Relaxed structures from a DFT study of an adatom of Pt on free-standing monolayer 2H-MoTe2

They can include metastable forms and reference structures, such as a clean host or a free molecule. Learned potentials proposed many of the starting structures, and made any amorphous part.

A slab (Mo36PtTe72, charge +2), relaxed in r2SCAN+rVV10:
109
Lattice="21.2375 0 0 -10.6187 18.3922 0 0 0 20" pbc="T T F"
Te 3.534 2.042 7.64
Te 7.072 2.047 7.604
Te 10.617 2.047 7.586
Te 14.171 2.048 7.606
Te 17.709 2.037 7.643
Te -1.767 5.098 7.623
Te 1.771 5.092 7.63
Te 5.307 5.101 7.605
Te 8.854 5.113 7.583
Te 12.392 5.107 7.581
Te 15.928 5.102 7.604
Te -3.537 8.172 7.584
Te -0.002 8.165 7.598
Te 3.541 8.177 7.584
Te 7.082 8.173 7.587
Te 10.617 8.176 7.582
Te 14.16 8.177 7.584
Te -5.313 11.243 7.584
Te -1.768 11.243 7.584
Te 1.772 11.237 7.585
Te 5.307 11.243 7.581
Te 12.383 11.244 7.604
Te 8.858 11.25 7.605
Te -7.09 14.317 7.625
Te -3.547 14.309 7.596
Te -0.003 14.308 7.583
Te 3.552 14.314 7.601
Te 7.091 14.311 7.625
Te 10.617 14.316 7.642
Te -5.326 17.38 7.63
Te -1.769 17.374 7.584
Te 1.773 17.369 7.581
Te 5.318 17.377 7.622
Te -0.003 1.998 7.759
Te -8.889 17.392 7.757
Te 8.89 17.396 7.759
Mo 7.099 -0.002 9.399
Mo 10.626 -0.002 9.381
Mo 14.136 -0.001 9.398
Mo 5.313 3.065 9.422
Mo 8.851 3.077 9.387
Mo 12.384 3.069 9.387
Mo 15.936 3.069 9.421
Mo -3.547 6.144 9.398
Mo 0.001 6.139 9.417
Mo 7.086 6.127 9.387
Mo 10.627 6.133 9.381
Mo 14.149 6.138 9.387
Mo 3.549 6.154 9.4
Mo -5.303 9.199 9.381
Mo -1.776 9.203 9.386
Mo 1.771 9.194 9.386
Mo 5.311 9.202 9.382
Mo 8.851 9.195 9.387
Mo 12.386 9.186 9.387
Mo 7.064 12.242 9.398
Mo -7.072 12.251 9.398
Mo -3.541 12.255 9.385
Mo 0.004 12.264 9.381
Mo 3.538 12.26 9.386
Mo 10.627 12.264 9.421
Mo -5.3 15.324 9.416
Mo -1.77 15.332 9.386
Mo 1.762 15.327 9.385
Mo 5.313 15.329 9.417
Mo 3.573 0.035 9.468
Mo 17.649 0.019 9.465
Mo 1.814 3.079 9.467
Mo 19.423 3.099 9.467
Mo 8.845 15.281 9.465
Mo 12.387 15.276 9.467
Mo 0.007 0.001 9.602
Te 7.104 2.047 11.198
Te 10.618 2.044 11.181
Te 14.14 2.048 11.195
Te 5.322 5.128 11.197
Te 8.859 5.116 11.185
Te 12.386 5.111 11.186
Te 15.913 5.128 11.197
Te -1.796 5.174 11.227
Te 1.799 5.167 11.222
Te -3.543 8.191 11.19
Te -0.002 8.198 11.194
Te 3.547 8.196 11.191
Te 7.08 8.174 11.18
Te 10.617 8.17 11.185
Te 14.162 8.178 11.183
Te -5.299 11.228 11.19
Te -1.765 11.245 11.182
Te 1.768 11.24 11.182
Te 5.294 11.228 11.193
Te 8.843 11.224 11.195
Te 12.398 11.217 11.197
Te 7.041 14.249 11.226
Te -7.038 14.253 11.225
Te -3.52 14.293 11.194
Te -0.003 14.303 11.183
Te 3.523 14.298 11.19
Te -5.246 17.367 11.222
Te -1.749 17.369 11.19
Te 1.753 17.364 11.192
Te 5.24 17.365 11.227
Te 3.575 2.066 11.267
Te 17.667 2.06 11.261
Te -0.002 2.284 11.339
Te 10.616 14.269 11.262
Te -8.641 17.25 11.341
Te 8.644 17.254 11.336
Pt 0.004 0.002 12.419

A slab (Mo36PtTe72, charge +2, net moment 2 μB), relaxed in r2SCAN+rVV10:
109
Lattice="21.2375 0 0 -10.6187 18.3922 0 0 0 20" pbc="T T F"
Te 3.536 2.041 7.635
Te 10.622 2.046 7.588
Te 14.171 2.048 7.608
Te 17.709 2.042 7.642
Te 7.074 2.051 7.606
Te -1.768 5.095 7.629
Te 1.773 5.094 7.633
Te 5.313 5.101 7.606
Te 8.854 5.112 7.58
Te 12.391 5.112 7.583
Te 15.932 5.102 7.605
Te -3.536 8.175 7.585
Te 0.003 8.165 7.598
Te 3.541 8.175 7.582
Te 7.083 8.176 7.588
Te 10.622 8.175 7.582
Te 14.16 8.175 7.589
Te -5.307 11.243 7.585
Te -1.769 11.24 7.587
Te 1.773 11.24 7.587
Te 5.313 11.243 7.583
Te 8.859 11.248 7.608
Te 12.384 11.247 7.604
Te -7.091 14.314 7.629
Te -3.546 14.312 7.598
Te 0.002 14.308 7.587
Te 3.552 14.313 7.601
Te 7.094 14.315 7.626
Te 10.623 14.316 7.641
Te -5.321 17.381 7.633
Te -1.768 17.372 7.582
Te 1.774 17.372 7.583
Te 5.325 17.379 7.626
Te 0.003 1.998 7.758
Te -8.887 17.397 7.757
Te 8.891 17.395 7.762
Mo 7.107 0.003 9.4
Mo 5.306 3.063 9.422
Mo 8.856 3.078 9.388
Mo 12.387 3.076 9.388
Mo 15.935 3.069 9.423
Mo 0 6.14 9.419
Mo 7.094 6.131 9.388
Mo 10.621 6.132 9.382
Mo 14.154 6.131 9.388
Mo -3.548 6.15 9.401
Mo 3.556 6.154 9.4
Mo -5.302 9.2 9.383
Mo -1.769 9.198 9.388
Mo 1.776 9.197 9.387
Mo 5.306 9.201 9.383
Mo 8.857 9.19 9.388
Mo 12.387 9.192 9.388
Mo -7.067 12.244 9.4
Mo 7.067 12.249 9.4
Mo -3.538 12.261 9.388
Mo 0.001 12.263 9.383
Mo 3.545 12.257 9.387
Mo 10.625 12.266 9.423
Mo -5.301 15.322 9.419
Mo -1.766 15.332 9.387
Mo 1.769 15.334 9.387
Mo 5.31 15.328 9.419
Mo 0.002 18.387 9.383
Mo 3.523 18.389 9.4
Mo 3.577 0.039 9.468
Mo 17.654 0.031 9.467
Mo 1.822 3.078 9.468
Mo 19.429 3.086 9.469
Mo 8.854 15.274 9.467
Mo 12.386 15.283 9.469
Mo 0.007 0.004 9.602
Te 10.621 2.044 11.18
Te 14.14 2.048 11.196
Te 7.105 2.051 11.197
Te 5.328 5.128 11.196
Te 8.859 5.115 11.189
Te 12.385 5.115 11.187
Te 15.916 5.128 11.2
Te -1.796 5.17 11.225
Te 1.802 5.169 11.221
Te -3.542 8.194 11.193
Te 0.003 8.197 11.196
Te 3.547 8.194 11.194
Te 7.081 8.177 11.18
Te 10.622 8.169 11.187
Te 14.162 8.177 11.181
Te -5.294 11.228 11.193
Te -1.765 11.243 11.184
Te 1.77 11.242 11.183
Te 5.299 11.227 11.194
Te 8.843 11.222 11.195
Te 12.399 11.22 11.2
Te -7.04 14.252 11.225
Te -3.518 14.297 11.196
Te 0.002 14.304 11.183
Te 3.524 14.296 11.192
Te 7.044 14.252 11.228
Te -5.241 17.369 11.22
Te -1.749 17.367 11.194
Te 1.754 17.368 11.194
Te 5.246 17.366 11.228
Te 3.578 2.066 11.272
Te 17.667 2.065 11.266
Te 0.005 2.285 11.342
Te 10.622 14.267 11.266
Te -8.638 17.254 11.343
Te 8.646 17.253 11.332
Pt 0.003 0.002 12.42

A slab (Mo36PtTe72, charge +1, net moment 1 μB), relaxed in r2SCAN+rVV10:
109
Lattice="21.2375 0 0 -10.6187 18.3922 0 0 0 20" pbc="T T F"
Te 3.535 2.039 7.646
Te 7.074 2.046 7.609
Te 10.621 2.046 7.591
Te 14.172 2.046 7.611
Te 17.711 2.037 7.649
Te -1.766 5.097 7.627
Te 1.772 5.094 7.631
Te 5.309 5.1 7.609
Te 8.854 5.11 7.589
Te 12.393 5.107 7.589
Te 15.932 5.1 7.609
Te -3.536 8.172 7.589
Te 0.002 8.164 7.603
Te 3.543 8.175 7.588
Te 7.083 8.172 7.591
Te 10.62 8.175 7.588
Te 14.161 8.174 7.59
Te -5.308 11.241 7.589
Te -1.766 11.241 7.588
Te 1.774 11.238 7.589
Te 5.311 11.241 7.587
Te 8.859 11.248 7.61
Te 12.385 11.244 7.608
Te -7.087 14.313 7.628
Te -3.545 14.309 7.602
Te 0.002 14.307 7.589
Te 3.554 14.312 7.606
Te 7.093 14.311 7.628
Te 10.621 14.315 7.647
Te -5.321 17.378 7.631
Te -1.766 17.372 7.589
Te 1.775 17.369 7.588
Te 5.323 17.376 7.627
Te 0.001 1.998 7.761
Te -8.886 17.392 7.76
Te 8.891 17.394 7.763
Mo 5.314 3.065 9.424
Mo 8.854 3.072 9.39
Mo 12.387 3.067 9.391
Mo 15.935 3.067 9.425
Mo -3.544 6.145 9.401
Mo 0.003 6.135 9.419
Mo 7.087 6.129 9.39
Mo 10.625 6.132 9.385
Mo 14.154 6.134 9.39
Mo 3.55 6.151 9.401
Mo -5.303 9.197 9.385
Mo -1.772 9.201 9.388
Mo 1.775 9.196 9.389
Mo 5.312 9.199 9.385
Mo 8.852 9.192 9.39
Mo 12.389 9.188 9.39
Mo -7.068 12.248 9.401
Mo 7.067 12.244 9.401
Mo -3.536 12.256 9.388
Mo 0.005 12.262 9.384
Mo 3.542 12.257 9.389
Mo 10.626 12.262 9.423
Mo -5.301 15.323 9.419
Mo -1.766 15.33 9.389
Mo 1.767 15.328 9.389
Mo 5.315 15.328 9.42
Mo -3.517 18.39 9.401
Mo 0.007 18.39 9.385
Mo 3.523 18.388 9.402
Mo 3.581 0.027 9.468
Mo 17.652 0.019 9.468
Mo 1.815 3.087 9.468
Mo 19.429 3.098 9.468
Mo 8.847 15.276 9.467
Mo 12.394 15.275 9.468
Mo 0.007 0 9.603
Te 7.104 2.045 11.198
Te 10.62 2.043 11.183
Te 14.142 2.046 11.197
Te 5.324 5.126 11.197
Te 8.859 5.113 11.186
Te 12.387 5.11 11.186
Te 15.918 5.127 11.198
Te -1.794 5.172 11.228
Te 1.8 5.168 11.224
Te -3.541 8.191 11.191
Te 0.002 8.195 11.193
Te 3.549 8.193 11.191
Te 7.081 8.174 11.182
Te 10.62 8.169 11.186
Te 14.163 8.176 11.184
Te -5.295 11.227 11.19
Te -1.763 11.243 11.184
Te 1.77 11.24 11.183
Te 5.298 11.227 11.193
Te 8.844 11.222 11.196
Te 12.4 11.218 11.198
Te 7.044 14.249 11.227
Te -7.037 14.251 11.226
Te -3.519 14.294 11.194
Te 0.002 14.302 11.184
Te 3.527 14.296 11.191
Te -5.242 17.364 11.224
Te -1.747 17.367 11.191
Te 1.756 17.365 11.193
Te 5.245 17.364 11.229
Te 3.575 2.063 11.263
Te 17.671 2.06 11.26
Te 0.001 2.283 11.338
Te 10.62 14.269 11.26
Te -8.639 17.249 11.339
Te 8.645 17.251 11.337
Pt 0.004 -0.001 12.413

A slab (Mo36PtTe72), relaxed in r2SCAN+rVV10:
109
Lattice="21.2375 0 0 -10.6187 18.3922 0 0 0 20" pbc="T T F"
Te 7.07 2.046 7.614
Te 10.62 2.046 7.593
Te 14.171 2.046 7.612
Te -1.769 5.097 7.632
Te 1.77 5.094 7.632
Te 5.308 5.098 7.614
Te 8.85 5.109 7.593
Te 12.39 5.109 7.591
Te 15.931 5.1 7.611
Te -3.539 8.174 7.59
Te 0.002 8.16 7.607
Te 3.541 8.171 7.592
Te 7.082 8.174 7.593
Te 10.619 8.177 7.591
Te 14.157 8.175 7.593
Te -5.309 11.242 7.59
Te -1.769 11.239 7.59
Te 1.772 11.238 7.589
Te 5.311 11.242 7.588
Te 12.383 11.25 7.612
Te 8.857 11.25 7.611
Te -7.087 14.315 7.632
Te -3.549 14.313 7.607
Te 0.001 14.307 7.59
Te 3.552 14.313 7.606
Te 7.095 14.315 7.629
Te -5.32 17.379 7.633
Te -1.77 17.372 7.592
Te 1.774 17.371 7.589
Te 5.327 17.379 7.629
Te 3.53 2.037 7.658
Te 17.711 2.04 7.653
Te 10.624 14.32 7.652
Te 0.001 2.001 7.766
Te -8.885 17.395 7.768
Te 8.891 17.395 7.766
Mo 5.312 3.065 9.428
Mo 8.854 3.069 9.392
Mo 12.387 3.069 9.39
Mo 15.93 3.067 9.425
Mo 0.002 6.132 9.422
Mo 3.547 6.146 9.404
Mo 7.085 6.133 9.391
Mo 10.62 6.133 9.385
Mo 14.154 6.133 9.39
Mo -3.546 6.15 9.401
Mo -5.306 9.199 9.384
Mo -1.771 9.198 9.388
Mo 1.774 9.199 9.389
Mo 5.309 9.199 9.384
Mo 8.852 9.194 9.39
Mo 12.387 9.194 9.39
Mo -7.064 12.249 9.402
Mo -3.536 12.257 9.389
Mo 0.002 12.262 9.383
Mo 3.54 12.257 9.387
Mo 7.066 12.25 9.399
Mo 10.621 12.265 9.424
Mo -5.305 15.328 9.423
Mo -1.764 15.329 9.389
Mo 1.767 15.329 9.387
Mo 5.312 15.328 9.418
Mo -3.519 18.39 9.404
Mo 0.003 18.39 9.385
Mo 3.525 18.387 9.4
Mo 3.586 0.019 9.473
Mo 17.655 0.021 9.469
Mo 1.808 3.096 9.472
Mo 19.43 3.098 9.471
Mo 8.847 15.278 9.468
Mo 12.399 15.28 9.471
Mo 0.001 0.002 9.604
Te 7.102 2.046 11.2
Te 10.621 2.043 11.182
Te 14.14 2.045 11.195
Te 5.323 5.126 11.199
Te 8.856 5.113 11.184
Te 12.385 5.113 11.184
Te 15.916 5.127 11.197
Te -1.798 5.172 11.227
Te 1.797 5.17 11.23
Te -3.544 8.193 11.189
Te 0.002 8.194 11.191
Te 3.547 8.193 11.189
Te 7.08 8.177 11.182
Te 10.619 8.171 11.184
Te 14.159 8.177 11.181
Te -5.295 11.227 11.19
Te -1.764 11.241 11.181
Te 1.768 11.242 11.181
Te 5.297 11.229 11.188
Te 8.841 11.225 11.194
Te 12.398 11.224 11.196
Te -7.037 14.251 11.228
Te -3.52 14.295 11.192
Te 0.002 14.301 11.181
Te 3.525 14.297 11.188
Te 7.043 14.252 11.225
Te -5.24 17.364 11.23
Te -1.749 17.367 11.19
Te 1.755 17.366 11.189
Te 5.247 17.364 11.227
Te 3.57 2.061 11.261
Te 17.669 2.062 11.26
Te 0 2.283 11.339
Te 10.621 14.273 11.26
Te -8.641 17.252 11.342
Te 8.645 17.251 11.337
Pt -0.001 0 12.412

A slab (Mo36PtTe72, charge -1, net moment 1 μB), relaxed in r2SCAN+rVV10:
109
Lattice="21.2375 0 0 -10.6187 18.3922 0 0 0 20" pbc="T T F"
Te 10.62 2.044 7.543
Te 8.849 5.109 7.543
Te 12.392 5.109 7.543
Te -3.536 8.178 7.542
Te 3.539 8.178 7.542
Te 7.08 8.176 7.543
Te 10.62 8.178 7.543
Te 14.161 8.176 7.543
Te -5.305 11.242 7.542
Te -1.767 11.241 7.542
Te 1.771 11.241 7.542
Te 5.308 11.242 7.542
Te 0.002 14.305 7.542
Te -1.767 17.368 7.542
Te 1.771 17.368 7.542
Te 3.534 2.04 7.582
Te 7.071 2.043 7.559
Te 14.169 2.043 7.559
Te 17.707 2.041 7.582
Te -1.766 5.104 7.569
Te 1.77 5.103 7.569
Te 5.305 5.103 7.559
Te 15.936 5.103 7.559
Te 0.002 8.169 7.554
Te 8.854 11.25 7.559
Te 12.387 11.25 7.559
Te -7.082 14.311 7.57
Te -3.544 14.31 7.554
Te 3.547 14.31 7.554
Te 7.086 14.311 7.57
Te 10.62 14.314 7.582
Te -5.314 17.373 7.57
Te 5.317 17.373 7.569
Te 0.002 2.016 7.676
Te -8.873 17.386 7.676
Te 8.876 17.386 7.676
Mo 10.62 -0.002 9.335
Mo 8.854 3.067 9.338
Mo 12.386 3.067 9.338
Mo 7.083 6.135 9.338
Mo 10.62 6.132 9.334
Mo 14.157 6.134 9.338
Mo -3.538 6.151 9.347
Mo 3.541 6.151 9.347
Mo -5.305 9.199 9.335
Mo -1.769 9.203 9.339
Mo 1.772 9.203 9.339
Mo 5.309 9.199 9.335
Mo 8.849 9.193 9.338
Mo 12.391 9.194 9.338
Mo -7.061 12.253 9.347
Mo -3.533 12.259 9.339
Mo 0.002 12.263 9.335
Mo 3.537 12.259 9.339
Mo 7.064 12.253 9.347
Mo -1.763 15.326 9.339
Mo 1.766 15.326 9.339
Mo -3.522 18.384 9.347
Mo 3.525 18.383 9.347
Mo 3.592 0.025 9.394
Mo 17.648 0.025 9.394
Mo 1.818 3.099 9.394
Mo 5.308 3.065 9.364
Mo 15.933 3.065 9.364
Mo 19.423 3.099 9.394
Mo 0.002 6.138 9.363
Mo 10.62 12.266 9.364
Mo -5.302 15.325 9.363
Mo 5.306 15.325 9.363
Mo 8.846 15.271 9.394
Mo 12.395 15.271 9.394
Mo 0.002 0.001 9.489
Te 7.094 2.043 11.138
Te 10.62 2.043 11.13
Te 14.147 2.043 11.138
Te 5.316 5.122 11.138
Te 8.853 5.111 11.129
Te 12.388 5.111 11.129
Te 15.925 5.122 11.138
Te -3.54 8.19 11.137
Te 0.002 8.192 11.139
Te 3.543 8.19 11.136
Te 7.079 8.176 11.13
Te 10.62 8.173 11.129
Te 14.162 8.176 11.13
Te -5.296 11.232 11.137
Te -1.764 11.243 11.133
Te 1.768 11.243 11.133
Te 5.299 11.232 11.137
Te 8.842 11.23 11.138
Te 12.398 11.23 11.138
Te -3.524 14.298 11.139
Te 0.002 14.302 11.133
Te 3.527 14.298 11.139
Te -1.754 17.366 11.136
Te 1.758 17.366 11.137
Te 3.565 2.058 11.193
Te 17.676 2.059 11.193
Te -1.787 5.156 11.164
Te 1.79 5.155 11.165
Te -7.048 14.267 11.164
Te 7.051 14.267 11.165
Te 10.62 14.279 11.193
Te -5.259 17.365 11.164
Te 5.262 17.365 11.165
Te 0.001 2.227 11.26
Te -8.69 17.28 11.26
Te 8.693 17.281 11.26
Pt 0.002 0.001 12.458

A slab (Mo36PtTe72, charge -1, net moment 1 μB), relaxed in r2SCAN+rVV10:
109
Lattice="21.2375 0 0 -10.6187 18.3922 0 0 0 20" pbc="T T F"
Te 7.072 2.05 7.612
Te 10.621 2.048 7.593
Te 14.17 2.049 7.612
Te 17.708 2.041 7.65
Te -1.766 5.098 7.632
Te 1.771 5.098 7.632
Te 5.309 5.102 7.614
Te 8.85 5.112 7.594
Te 12.392 5.112 7.594
Te 15.933 5.102 7.614
Te -3.537 8.175 7.594
Te 0.002 8.166 7.607
Te 3.542 8.175 7.594
Te 7.083 8.177 7.593
Te 10.621 8.179 7.595
Te 14.159 8.177 7.593
Te -5.308 11.244 7.595
Te -1.768 11.242 7.592
Te 1.773 11.242 7.592
Te 5.313 11.244 7.595
Te 8.859 11.25 7.613
Te 12.384 11.25 7.613
Te -7.087 14.316 7.633
Te -3.547 14.313 7.605
Te 0.003 14.309 7.593
Te 3.552 14.313 7.606
Te 7.092 14.316 7.633
Te -5.319 17.378 7.633
Te -1.769 17.374 7.593
Te 1.774 17.374 7.593
Te 5.323 17.378 7.634
Te 3.534 2.041 7.65
Te 10.621 14.318 7.653
Te 0.002 2.004 7.769
Te -8.883 17.394 7.768
Te 8.888 17.394 7.768
Mo 7.1 0.003 9.4
Mo 10.621 0.003 9.383
Mo 14.142 0.002 9.4
Mo 5.313 3.068 9.423
Mo 8.856 3.071 9.389
Mo 12.386 3.071 9.389
Mo 15.929 3.067 9.423
Mo -3.544 6.149 9.4
Mo 0.003 6.139 9.419
Mo 3.548 6.149 9.4
Mo 7.086 6.138 9.389
Mo 10.621 6.133 9.385
Mo 14.156 6.138 9.389
Mo -5.307 9.198 9.384
Mo -1.768 9.202 9.387
Mo 1.773 9.202 9.388
Mo 5.312 9.198 9.384
Mo 8.849 9.195 9.39
Mo 12.393 9.195 9.39
Mo -7.068 12.251 9.401
Mo -3.534 12.263 9.387
Mo 0.003 12.263 9.383
Mo 3.539 12.263 9.388
Mo 7.073 12.251 9.401
Mo 10.621 12.263 9.424
Mo -5.301 15.326 9.419
Mo -1.766 15.329 9.387
Mo 1.77 15.329 9.387
Mo 5.306 15.325 9.419
Mo 3.589 0.028 9.467
Mo 17.653 0.028 9.467
Mo 1.819 3.097 9.467
Mo 19.423 3.096 9.467
Mo 8.849 15.276 9.468
Mo 12.393 15.276 9.468
Mo 0.002 0.001 9.599
Te 7.102 2.049 11.193
Te 10.621 2.045 11.178
Te 14.14 2.049 11.193
Te 5.324 5.128 11.192
Te 8.855 5.115 11.179
Te 12.387 5.115 11.179
Te 15.918 5.128 11.192
Te -1.793 5.172 11.221
Te 1.798 5.172 11.222
Te -3.542 8.194 11.184
Te 0.002 8.198 11.188
Te 3.547 8.194 11.184
Te 7.08 8.178 11.18
Te 10.621 8.173 11.178
Te 14.162 8.178 11.18
Te -5.294 11.229 11.184
Te -1.764 11.244 11.178
Te 1.768 11.244 11.178
Te 5.299 11.229 11.184
Te 8.843 11.224 11.194
Te 12.399 11.224 11.194
Te -7.036 14.255 11.222
Te -3.519 14.298 11.189
Te 0.002 14.304 11.177
Te 3.523 14.298 11.19
Te 7.042 14.255 11.223
Te -5.24 17.366 11.22
Te -1.75 17.369 11.184
Te 1.754 17.369 11.184
Te 5.245 17.366 11.221
Te 3.575 2.065 11.256
Te 17.667 2.064 11.257
Te 0.002 2.281 11.327
Te 10.621 14.271 11.257
Te -8.64 17.255 11.331
Te 8.645 17.255 11.331
Pt 0.002 0.001 12.408

A slab (Mo36PtTe72, charge -1, net moment 1 μB), relaxed in r2SCAN+rVV10:
109
Lattice="21.2375 0 0 -10.6187 18.3922 0 0 0 20" pbc="T T F"
Te -0.008 2.039 7.421
Te 3.545 2.035 7.368
Te 7.081 2.038 7.366
Te 10.617 2.038 7.365
Te 14.153 2.035 7.367
Te 17.708 2.039 7.42
Te -1.771 5.088 7.409
Te 1.762 5.118 7.369
Te 5.303 5.106 7.368
Te 8.848 5.107 7.363
Te 12.393 5.107 7.366
Te 15.933 5.12 7.367
Te -3.534 8.168 7.384
Te -0.006 8.166 7.386
Te 3.534 8.179 7.369
Te 7.075 8.176 7.363
Te 10.621 8.176 7.362
Te 14.163 8.18 7.367
Te -5.304 11.241 7.375
Te -1.768 11.238 7.379
Te 1.766 11.241 7.376
Te 5.301 11.241 7.366
Te 8.848 11.245 7.365
Te 12.396 11.241 7.365
Te -7.08 14.312 7.381
Te -3.538 14.305 7.377
Te 0.002 14.305 7.377
Te 3.544 14.314 7.383
Te 7.069 14.306 7.365
Te 10.631 14.303 7.363
Te -8.867 17.381 7.405
Te -5.317 17.37 7.381
Te -1.769 17.367 7.375
Te 1.778 17.37 7.382
Te 5.328 17.383 7.404
Te 8.85 17.381 7.42
Mo 1.801 3.084 9.149
Mo 15.897 3.085 9.146
Mo 8.852 15.288 9.144
Mo -0.004 0.003 9.225
Mo 7.081 0 9.167
Mo 10.618 0 9.167
Mo 14.16 0 9.181
Mo 17.702 0.002 9.224
Mo 5.317 3.06 9.16
Mo 8.85 3.063 9.159
Mo 12.381 3.061 9.158
Mo 19.468 3.059 9.227
Mo -3.541 6.131 9.184
Mo -0.002 6.129 9.186
Mo 3.537 6.138 9.162
Mo 7.079 6.132 9.155
Mo 10.617 6.133 9.154
Mo 14.159 6.14 9.159
Mo -5.309 9.198 9.168
Mo -1.77 9.199 9.177
Mo 1.768 9.197 9.17
Mo 5.307 9.198 9.16
Mo 8.849 9.195 9.154
Mo 12.389 9.197 9.158
Mo -7.076 12.26 9.166
Mo -3.537 12.263 9.171
Mo -0.001 12.264 9.172
Mo 3.538 12.261 9.167
Mo 7.07 12.259 9.157
Mo 10.627 12.258 9.157
Mo -8.848 15.325 9.18
Mo -5.304 15.325 9.173
Mo -1.768 15.325 9.17
Mo 1.767 15.326 9.174
Mo 5.311 15.331 9.181
Mo -7.079 18.39 9.182
Te 5.31 5.109 10.948
Te 8.849 5.111 10.949
Te 12.386 5.11 10.947
Te 7.08 8.175 10.95
Te 10.617 8.175 10.949
Te 8.849 11.239 10.945
Te 7.082 2.045 10.957
Te 10.617 2.046 10.957
Te 3.548 2.051 10.963
Te 14.152 2.053 10.961
Te -1.772 5.115 10.997
Te 1.779 5.11 10.966
Te 15.915 5.111 10.963
Te -3.543 8.178 10.97
Te 0.002 8.177 10.971
Te 3.542 8.176 10.958
Te 14.155 8.176 10.957
Te -5.309 11.24 10.962
Te -1.769 11.243 10.968
Te 1.771 11.24 10.963
Te 5.31 11.238 10.957
Te 12.389 11.237 10.955
Te -7.076 14.301 10.966
Te -3.536 14.304 10.967
Te -0.001 14.305 10.968
Te 3.54 14.303 10.966
Te 7.085 14.296 10.96
Te 10.617 14.293 10.961
Te -8.842 17.364 10.992
Te -5.304 17.37 10.968
Te -1.769 17.371 10.961
Te 1.766 17.372 10.967
Te 5.303 17.368 10.994
Te 0.012 2.048 11.056
Te 17.687 2.049 11.054
Te 8.85 17.356 11.052
Pt 19.47 1.016 12.638

A slab (Mo36PtTe72, charge -1, net moment 3 μB), relaxed in r2SCAN+rVV10:
109
Lattice="21.2375 0 0 -10.6187 18.3922 0 0 0 20" pbc="T T F"
Te 7.063 2.046 7.646
Te 14.178 2.046 7.647
Te 10.62 2.051 7.622
Te 5.308 5.106 7.637
Te 8.851 5.113 7.621
Te 12.391 5.113 7.621
Te 15.933 5.106 7.637
Te -3.533 8.179 7.613
Te 0.001 8.174 7.627
Te 3.535 8.179 7.613
Te 7.081 8.176 7.617
Te 10.621 8.19 7.628
Te 14.16 8.176 7.618
Te -5.295 11.231 7.623
Te -1.762 11.239 7.611
Te 1.765 11.239 7.611
Te 5.298 11.231 7.622
Te 8.846 11.262 7.636
Te 12.395 11.262 7.636
Te -7.004 14.271 7.556
Te -3.526 14.31 7.635
Te 0.001 14.304 7.61
Te 3.529 14.31 7.634
Te 7.007 14.271 7.555
Te -1.766 17.375 7.615
Te 1.769 17.375 7.615
Te 3.516 2.046 7.679
Te 17.725 2.046 7.678
Te 0.002 2.091 7.695
Te -1.771 5.117 7.663
Te 1.774 5.118 7.661
Te 10.621 14.359 7.734
Te -5.317 17.367 7.654
Te 5.32 17.368 7.653
Te -8.9 17.368 7.827
Te 8.904 17.369 7.827
Mo 10.62 0.003 9.412
Mo 5.299 3.078 9.449
Mo 8.853 3.073 9.418
Mo 12.388 3.073 9.418
Mo 15.943 3.078 9.449
Mo 7.085 6.137 9.417
Mo 10.621 6.137 9.414
Mo 14.156 6.137 9.418
Mo -3.552 6.165 9.427
Mo 0.002 6.158 9.446
Mo 3.554 6.165 9.426
Mo -5.299 9.187 9.41
Mo -1.768 9.205 9.414
Mo 1.77 9.206 9.414
Mo 5.302 9.187 9.41
Mo 8.837 9.205 9.416
Mo 12.404 9.206 9.416
Mo 10.62 12.24 9.441
Mo -7.042 12.274 9.423
Mo -3.519 12.252 9.412
Mo 0.002 12.262 9.408
Mo 3.522 12.252 9.411
Mo 7.044 12.274 9.422
Mo -5.306 15.299 9.439
Mo -1.746 15.333 9.413
Mo 1.749 15.333 9.412
Mo 5.309 15.3 9.438
Mo -3.518 18.378 9.426
Mo 3.521 18.377 9.426
Mo 3.607 0.03 9.484
Mo 17.632 0.03 9.483
Mo -1.779 3.107 9.492
Mo 1.782 3.11 9.492
Mo -8.625 15.168 9.47
Mo 8.627 15.167 9.469
Mo 0.004 0.218 9.587
Te 7.09 2.043 11.214
Te 10.62 2.047 11.208
Te 14.151 2.043 11.213
Te 5.321 5.131 11.223
Te 8.855 5.117 11.209
Te 12.386 5.116 11.21
Te 15.92 5.131 11.223
Te -1.798 5.186 11.243
Te 1.801 5.187 11.244
Te -3.538 8.198 11.219
Te 0.001 8.206 11.221
Te 3.541 8.199 11.218
Te 7.078 8.18 11.209
Te 10.62 8.187 11.201
Te 14.162 8.18 11.209
Te -5.284 11.22 11.205
Te -1.759 11.243 11.211
Te 1.762 11.243 11.21
Te 5.287 11.22 11.204
Te 8.833 11.244 11.214
Te 12.407 11.244 11.215
Te -3.503 14.296 11.207
Te 0.002 14.3 11.211
Te 3.507 14.296 11.205
Te 10.62 14.335 11.183
Te -5.251 17.353 11.243
Te -1.749 17.369 11.216
Te 1.753 17.368 11.216
Te 5.255 17.353 11.243
Te 3.554 2.063 11.274
Te 17.687 2.062 11.275
Te -6.963 14.221 11.329
Te 6.965 14.22 11.328
Te -8.694 17.255 11.277
Te 8.699 17.254 11.273
Te 0.002 2.337 11.43
Pt 0.001 0.024 12.445
